Relaxed structures from a DFT study of the reaction Sn (second layer) + Ge (top layer) → Sn (top layer) + Ge (second layer) (direct exchange between the top two layers; the two bonded atoms swap places directly, with no adatom or vacancy to help) on clean Ge(001)-2×1

They can include metastable forms and reference structures, such as a clean host or a free molecule. Learned potentials proposed many of the starting structures, and made any amorphous part.

A slab (Ge111H32Sn), relaxed in r2SCAN+rVV10 with the first 64 atoms held:
144
Lattice="16.001 0 0 0 16.001 0 0 0 22.5" pbc="T T F"
H 2 0.829 6
H 6 0.829 6
H 10.001 0.829 6
H 14.001 0.829 6
H 2 3.171 6
H 6 3.171 6
H 10.001 3.171 6
H 14.001 3.171 6
H 2 4.829 6
H 6 4.829 6
H 10.001 4.829 6
H 14.001 4.829 6
H 2 7.171 6
H 6 7.171 6
H 10.001 7.171 6
H 14.001 7.171 6
H 2 8.83 6
H 6 8.83 6
H 10.001 8.83 6
H 14.001 8.83 6
H 2 11.172 6
H 6 11.172 6
H 10.001 11.172 6
H 14.001 11.172 6
H 2 12.83 6
H 6 12.83 6
H 10.001 12.83 6
H 14.001 12.83 6
H 2 15.172 6
H 6 15.172 6
H 10.001 15.172 6
H 14.001 15.172 6
Ge 2 2 7
Ge 6 2 7
Ge 10.001 2 7
Ge 14.001 2 7
Ge 2 6 7
Ge 6 6 7
Ge 10.001 6 7
Ge 14.001 6 7
Ge 2 10.001 7
Ge 6 10.001 7
Ge 10.001 10.001 7
Ge 14.001 10.001 7
Ge 2 14.001 7
Ge 6 14.001 7
Ge 10.001 14.001 7
Ge 14.001 14.001 7
Ge 0 2 8.414
Ge 4 2 8.414
Ge 8.001 2 8.414
Ge 12.001 2 8.414
Ge 0 6 8.414
Ge 4 6 8.414
Ge 8.001 6 8.414
Ge 12.001 6 8.414
Ge 0 10.001 8.414
Ge 4 10.001 8.414
Ge 8.001 10.001 8.414
Ge 12.001 10.001 8.414
Ge 0 14.001 8.414
Ge 4 14.001 8.414
Ge 8.001 14.001 8.414
Ge 12.001 14.001 8.414
Ge 4.017 0.002 9.827
Ge 7.938 0 9.824
Ge 15.942 -0.001 9.82
Ge 4.058 3.998 9.821
Ge 7.988 4.003 9.829
Ge 12.062 4 9.826
Ge 15.982 4 9.823
Ge 4.004 8.005 9.819
Ge 7.939 7.997 9.829
Ge 12.011 7.999 9.824
Ge 15.931 8.002 9.821
Ge 4.069 12 9.825
Ge 7.991 12.001 9.826
Ge 12.066 12.001 9.823
Ge 15.992 12.002 9.823
Ge 12.018 15.998 9.82
Ge 1.97 0.003 11.144
Ge 2.024 4.002 11.14
Ge 1.959 8.007 11.14
Ge 2.037 12.004 11.144
Ge 10.037 11.989 11.146
Ge 9.974 15.988 11.137
Ge 10.034 3.991 11.154
Ge 9.972 7.975 11.153
Ge 5.974 0.011 11.335
Ge 6.022 3.996 11.326
Ge 14.028 4.003 11.333
Ge 5.956 8.017 11.32
Ge 13.967 7.997 11.33
Ge 6.037 12.003 11.334
Ge 14.036 12 11.324
Ge 13.977 15.996 11.321
Ge 2.006 2.005 12.533
Ge 10.014 1.98 12.527
Ge 1.953 6.005 12.522
Ge 2.002 10.005 12.534
Ge 10.006 9.982 12.526
Ge 2.004 14.004 12.534
Ge 10.003 13.991 12.536
Ge 10.018 5.98 12.559
Ge 6.014 2.01 12.809
Ge 14.012 1.991 12.778
Ge 5.892 6.009 12.752
Ge 13.991 6.002 12.801
Ge 6.009 10.004 12.804
Ge 14.005 10.002 12.782
Ge 6.001 14.009 12.789
Ge 14.006 13.999 12.784
Ge 0.089 1.866 14.123
Ge 8.122 1.871 14.129
Ge 3.916 2.138 14.132
Ge 11.936 2.113 14.115
Ge 3.847 5.872 14.108
Ge 11.919 5.865 14.149
Ge 0.068 6.132 14.131
Ge 0.085 9.87 14.127
Ge 8.113 9.933 14.134
Ge 3.915 10.137 14.132
Ge 11.922 10.128 14.113
Ge 3.917 13.875 14.13
Ge 11.923 13.868 14.125
Ge 0.089 14.128 14.125
Ge 8.081 14.172 14.132
Sn 8.002 6.21 14.315
Ge 3.016 0.004 14.912
Ge 0.973 3.999 14.912
Ge 2.997 8.011 14.91
Ge 11.034 8.016 14.945
Ge 0.986 11.999 14.913
Ge 9.003 12.065 14.893
Ge 11.023 15.994 14.914
Ge 9.058 3.935 15.021
Ge 3.363 4.009 15.741
Ge 0.616 8.003 15.743
Ge 3.376 12.006 15.744
Ge 11.386 11.999 15.734
Ge 0.626 15.999 15.739
Ge 8.634 0.013 15.75
Ge 11.463 3.962 15.755
Ge 8.71 8.236 15.911

A slab (Ge111H32Sn), relaxed in r2SCAN+rVV10 with the first 64 atoms held:
144
Lattice="16.001 0 0 0 16.001 0 0 0 22.5" pbc="T T F"
H 2 0.829 6
H 6 0.829 6
H 10.001 0.829 6
H 14.001 0.829 6
H 2 3.171 6
H 6 3.171 6
H 10.001 3.171 6
H 14.001 3.171 6
H 2 4.829 6
H 6 4.829 6
H 10.001 4.829 6
H 14.001 4.829 6
H 2 7.171 6
H 6 7.171 6
H 10.001 7.171 6
H 14.001 7.171 6
H 2 8.83 6
H 6 8.83 6
H 10.001 8.83 6
H 14.001 8.83 6
H 2 11.172 6
H 6 11.172 6
H 10.001 11.172 6
H 14.001 11.172 6
H 2 12.83 6
H 6 12.83 6
H 10.001 12.83 6
H 14.001 12.83 6
H 2 15.172 6
H 6 15.172 6
H 10.001 15.172 6
H 14.001 15.172 6
Ge 2 2 7
Ge 6 2 7
Ge 10.001 2 7
Ge 14.001 2 7
Ge 2 6 7
Ge 6 6 7
Ge 10.001 6 7
Ge 14.001 6 7
Ge 2 10.001 7
Ge 6 10.001 7
Ge 10.001 10.001 7
Ge 14.001 10.001 7
Ge 2 14.001 7
Ge 6 14.001 7
Ge 10.001 14.001 7
Ge 14.001 14.001 7
Ge 0 2 8.414
Ge 4 2 8.414
Ge 8.001 2 8.414
Ge 12.001 2 8.414
Ge 0 6 8.414
Ge 4 6 8.414
Ge 8.001 6 8.414
Ge 12.001 6 8.414
Ge 0 10.001 8.414
Ge 4 10.001 8.414
Ge 8.001 10.001 8.414
Ge 12.001 10.001 8.414
Ge 0 14.001 8.414
Ge 4 14.001 8.414
Ge 8.001 14.001 8.414
Ge 12.001 14.001 8.414
Ge 4.063 0 9.821
Ge 7.988 0 9.824
Ge 12.068 0 9.821
Ge 15.989 0 9.824
Ge 4.011 3.999 9.821
Ge 7.94 4.002 9.826
Ge 12.016 4 9.823
Ge 15.939 4 9.821
Ge 4.066 8 9.827
Ge 7.988 8.001 9.827
Ge 12.057 8 9.831
Ge 15.986 8.001 9.824
Ge 4.011 12.002 9.822
Ge 7.94 11.999 9.826
Ge 12.016 12.001 9.823
Ge 15.939 12.002 9.821
Ge 2.034 0.002 11.143
Ge 10.037 0.002 11.138
Ge 1.967 4 11.143
Ge 9.975 4.004 11.148
Ge 2.031 8.002 11.143
Ge 1.966 12.002 11.143
Ge 9.975 11.999 11.149
Ge 10.025 8.002 11.161
Ge 6.028 -0.001 11.324
Ge 14.033 0 11.328
Ge 5.966 3.995 11.323
Ge 13.974 3.997 11.324
Ge 6.036 8 11.338
Ge 14.029 8 11.331
Ge 5.966 12.004 11.323
Ge 13.973 12.004 11.323
Ge 2 2.002 12.535
Ge 10.004 1.999 12.528
Ge 1.996 6.002 12.53
Ge 1.996 10.002 12.534
Ge 2 14.002 12.531
Ge 10.004 14.005 12.529
Ge 9.989 5.997 12.554
Ge 9.99 10.006 12.554
Ge 5.997 1.996 12.785
Ge 14.001 2 12.786
Ge 5.989 5.987 12.79
Ge 13.999 5.993 12.784
Ge 5.991 10.011 12.788
Ge 13.998 10.008 12.782
Ge 5.997 14.003 12.787
Ge 14.002 14.001 12.788
Ge 3.914 1.868 14.129
Ge 11.916 1.874 14.123
Ge 0.085 2.128 14.127
Ge 8.087 2.101 14.114
Ge 8.064 5.772 14.122
Ge 0.083 5.867 14.124
Ge 3.904 6.126 14.125
Ge 11.925 6.132 14.141
Ge 3.908 9.871 14.129
Ge 11.926 9.874 14.141
Ge 0.081 10.13 14.126
Ge 8.066 10.217 14.122
Ge 0.086 13.87 14.126
Ge 8.086 13.888 14.117
Ge 3.911 14.129 14.127
Ge 11.915 14.132 14.125
Ge 3.009 3.995 14.914
Ge 11.008 3.998 14.913
Ge 0.979 7.999 14.911
Ge 3.009 12.001 14.914
Ge 11.008 12.007 14.914
Ge 0.985 15.999 14.913
Ge 8.994 15.995 14.901
Sn 9.026 7.994 15.118
Ge 11.381 0.002 15.739
Ge 8.618 3.938 15.74
Ge 0.619 3.998 15.741
Ge 3.371 7.998 15.74
Ge 0.619 11.999 15.74
Ge 8.618 12.051 15.74
Ge 3.375 15.999 15.742
Ge 11.654 8.003 15.824

A slab (Ge111H32Sn), relaxed in r2SCAN+rVV10 with the first 64 atoms held:
144
Lattice="16.001 0 0 0 16.001 0 0 0 22.5" pbc="T T F"
H 2 0.829 6
H 6 0.829 6
H 10.001 0.829 6
H 14.001 0.829 6
H 2 3.171 6
H 6 3.171 6
H 10.001 3.171 6
H 14.001 3.171 6
H 2 4.829 6
H 6 4.829 6
H 10.001 4.829 6
H 14.001 4.829 6
H 2 7.171 6
H 6 7.171 6
H 10.001 7.171 6
H 14.001 7.171 6
H 2 8.83 6
H 6 8.83 6
H 10.001 8.83 6
H 14.001 8.83 6
H 2 11.172 6
H 6 11.172 6
H 10.001 11.172 6
H 14.001 11.172 6
H 2 12.83 6
H 6 12.83 6
H 10.001 12.83 6
H 14.001 12.83 6
H 2 15.172 6
H 6 15.172 6
H 10.001 15.172 6
H 14.001 15.172 6
Ge 2 2 7
Ge 6 2 7
Ge 10.001 2 7
Ge 14.001 2 7
Ge 2 6 7
Ge 6 6 7
Ge 10.001 6 7
Ge 14.001 6 7
Ge 2 10.001 7
Ge 6 10.001 7
Ge 10.001 10.001 7
Ge 14.001 10.001 7
Ge 2 14.001 7
Ge 6 14.001 7
Ge 10.001 14.001 7
Ge 14.001 14.001 7
Ge 0 2 8.414
Ge 4 2 8.414
Ge 8.001 2 8.414
Ge 12.001 2 8.414
Ge 0 6 8.414
Ge 4 6 8.414
Ge 8.001 6 8.414
Ge 12.001 6 8.414
Ge 0 10.001 8.414
Ge 4 10.001 8.414
Ge 8.001 10.001 8.414
Ge 12.001 10.001 8.414
Ge 0 14.001 8.414
Ge 4 14.001 8.414
Ge 8.001 14.001 8.414
Ge 12.001 14.001 8.414
Ge 4.07 0 9.826
Ge 7.991 0.001 9.826
Ge 12.066 -0.001 9.822
Ge 15.993 0 9.823
Ge 4.005 3.995 9.819
Ge 7.939 4.004 9.829
Ge 12.01 4.001 9.823
Ge 15.931 4 9.821
Ge 4.059 8.002 9.822
Ge 7.988 7.998 9.83
Ge 12.062 8 9.825
Ge 15.983 8.002 9.823
Ge 4.018 11.998 9.827
Ge 7.939 12.001 9.824
Ge 12.019 12.003 9.82
Ge 15.943 12.002 9.82
Ge 2.038 0 11.144
Ge 10.036 0.013 11.146
Ge 1.959 3.996 11.139
Ge 2.025 8.003 11.141
Ge 1.971 11.999 11.145
Ge 9.975 12.012 11.138
Ge 9.972 4.024 11.154
Ge 10.034 8.011 11.154
Ge 14.036 -0.002 11.323
Ge 5.957 3.984 11.322
Ge 13.966 4.004 11.328
Ge 6.023 8.003 11.328
Ge 14.028 7.998 11.332
Ge 5.975 11.989 11.336
Ge 13.977 12.006 11.32
Ge 6.037 15.999 11.336
Ge 2.002 2 12.536
Ge 10.009 2.018 12.531
Ge 1.953 5.999 12.519
Ge 2.007 10 12.537
Ge 10.016 10.02 12.531
Ge 2.005 14 12.532
Ge 10.005 14.01 12.533
Ge 10.022 6.021 12.556
Ge 6.01 1.997 12.806
Ge 14.006 1.998 12.778
Ge 5.893 5.99 12.758
Ge 13.991 5.999 12.8
Ge 6.016 9.99 12.809
Ge 14.014 10.009 12.776
Ge 6.003 13.992 12.793
Ge 14.007 14.002 12.786
Ge 3.915 1.865 14.136
Ge 11.927 1.875 14.115
Ge 0.083 2.123 14.125
Ge 8.115 2.066 14.137
Ge 0.068 5.865 14.129
Ge 3.843 6.123 14.108
Ge 3.919 9.861 14.136
Ge 11.939 9.893 14.117
Ge 0.089 10.13 14.125
Ge 8.123 10.128 14.131
Ge 8.086 13.829 14.132
Ge 0.091 13.867 14.125
Ge 3.915 14.122 14.129
Ge 11.923 14.135 14.124
Ge 11.92 6.138 14.15
Sn 8.009 5.789 14.314
Ge 2.985 3.985 14.914
Ge 0.974 7.997 14.912
Ge 3.017 11.992 14.917
Ge 11.024 12.011 14.917
Ge 9.008 15.936 14.894
Ge 0.987 15.996 14.913
Ge 11.046 3.987 14.952
Ge 9.062 8.064 15.023
Ge 11.391 0.003 15.735
Ge 0.599 3.992 15.743
Ge 3.363 7.988 15.742
Ge 0.624 11.998 15.741
Ge 3.376 15.992 15.744
Ge 11.467 8.043 15.758
Ge 8.636 11.988 15.752
Ge 8.719 3.764 15.912

A slab (Ge111H32Sn), relaxed in r2SCAN+rVV10 with the first 64 atoms held:
144
Lattice="16.001 0 0 0 16.001 0 0 0 22.5" pbc="T T F"
H 2 0.829 6
H 6 0.829 6
H 10.001 0.829 6
H 14.001 0.829 6
H 2 3.171 6
H 6 3.171 6
H 10.001 3.171 6
H 14.001 3.171 6
H 2 4.829 6
H 6 4.829 6
H 10.001 4.829 6
H 14.001 4.829 6
H 2 7.171 6
H 6 7.171 6
H 10.001 7.171 6
H 14.001 7.171 6
H 2 8.83 6
H 6 8.83 6
H 10.001 8.83 6
H 14.001 8.83 6
H 2 11.172 6
H 6 11.172 6
H 10.001 11.172 6
H 14.001 11.172 6
H 2 12.83 6
H 6 12.83 6
H 10.001 12.83 6
H 14.001 12.83 6
H 2 15.172 6
H 6 15.172 6
H 10.001 15.172 6
H 14.001 15.172 6
Ge 2 2 7
Ge 6 2 7
Ge 10.001 2 7
Ge 14.001 2 7
Ge 2 6 7
Ge 6 6 7
Ge 10.001 6 7
Ge 14.001 6 7
Ge 2 10.001 7
Ge 6 10.001 7
Ge 10.001 10.001 7
Ge 14.001 10.001 7
Ge 2 14.001 7
Ge 6 14.001 7
Ge 10.001 14.001 7
Ge 14.001 14.001 7
Ge 0 2 8.414
Ge 4 2 8.414
Ge 8.001 2 8.414
Ge 12.001 2 8.414
Ge 0 6 8.414
Ge 4 6 8.414
Ge 8.001 6 8.414
Ge 12.001 6 8.414
Ge 0 10.001 8.414
Ge 4 10.001 8.414
Ge 8.001 10.001 8.414
Ge 12.001 10.001 8.414
Ge 0 14.001 8.414
Ge 4 14.001 8.414
Ge 8.001 14.001 8.414
Ge 12.001 14.001 8.414
Ge 7.993 0.001 9.83
Ge 12.061 0.002 9.827
Ge 15.989 -0.001 9.823
Ge 4.017 4.001 9.824
Ge 7.938 4 9.826
Ge 12.015 4.001 9.824
Ge 15.939 4 9.821
Ge 4.062 8.003 9.82
Ge 7.994 7.999 9.829
Ge 12.061 7.999 9.828
Ge 15.99 8.004 9.823
Ge 4.011 12 9.822
Ge 7.933 12 9.822
Ge 12.013 12.001 9.824
Ge 15.935 12.001 9.823
Ge 4.061 15.998 9.82
Ge 2.032 0.002 11.144
Ge 1.97 4.003 11.141
Ge 9.972 3.999 11.144
Ge 2.034 8.003 11.141
Ge 1.964 12.003 11.142
Ge 9.965 11.995 11.137
Ge 10.035 0.012 11.165
Ge 10.035 7.986 11.164
Ge 5.972 4 11.334
Ge 13.974 4 11.326
Ge 6.028 8.006 11.32
Ge 14.034 8.005 11.325
Ge 5.965 12.001 11.326
Ge 13.968 12.002 11.33
Ge 6.027 15.996 11.321
Ge 14.034 15.998 11.324
Ge 2.001 2.004 12.529
Ge 2.002 6.003 12.528
Ge 1.998 10.003 12.532
Ge 9.995 10 12.537
Ge 1.998 14.002 12.532
Ge 9.996 13.993 12.532
Ge 9.996 2.023 12.558
Ge 9.997 5.978 12.557
Ge 5.994 1.987 12.78
Ge 14.008 1.995 12.777
Ge 5.995 6.013 12.78
Ge 14.009 6.005 12.778
Ge 5.998 10.003 12.785
Ge 13.999 10.002 12.788
Ge 5.999 13.998 12.787
Ge 14.001 14.002 12.79
Ge 3.913 1.866 14.124
Ge 11.934 1.878 14.124
Ge 0.088 2.127 14.119
Ge 8.063 2.08 14.133
Ge 0.09 5.87 14.119
Ge 8.065 5.918 14.13
Ge 3.913 6.131 14.123
Ge 11.935 6.129 14.123
Ge 3.915 9.871 14.123
Ge 11.912 9.874 14.128
Ge 0.083 10.129 14.126
Ge 8.077 10.151 14.131
Ge 8.081 13.844 14.126
Ge 0.085 13.868 14.13
Ge 3.913 14.13 14.125
Ge 11.912 14.127 14.125
Ge 3.021 3.999 14.911
Ge 0.99 8 14.907
Ge 8.985 8.033 14.89
Ge 3.014 11.999 14.909
Ge 11.012 12.001 14.921
Ge 0.986 15.997 14.913
Ge 8.986 15.965 14.882
Ge 11.111 4.003 14.974
Ge 11.366 0.001 15.724
Ge 0.626 3.999 15.73
Ge 3.377 8 15.735
Ge 11.37 8 15.733
Ge 0.623 11.996 15.744
Ge 8.62 12 15.75
Ge 3.376 15.999 15.74
Sn 8.561 4 15.998
